Relaxed crystal structures

ZrMn6Si6 (P6/mmm), relaxed in r2SCAN:
{"group": "P6/mmm", "cell": {"a": 4.973, "c": 7.876}, "sites": [["Zr", "1a", 0, 0, 0], ["Mn", "6i", 0.5, 0, 0.2499], ["Si", "2c", "1/3", "2/3", 0], ["Si", "2d", "1/3", "2/3", 0.5], ["Si", "2e", 0, 0, 0.3458]]}
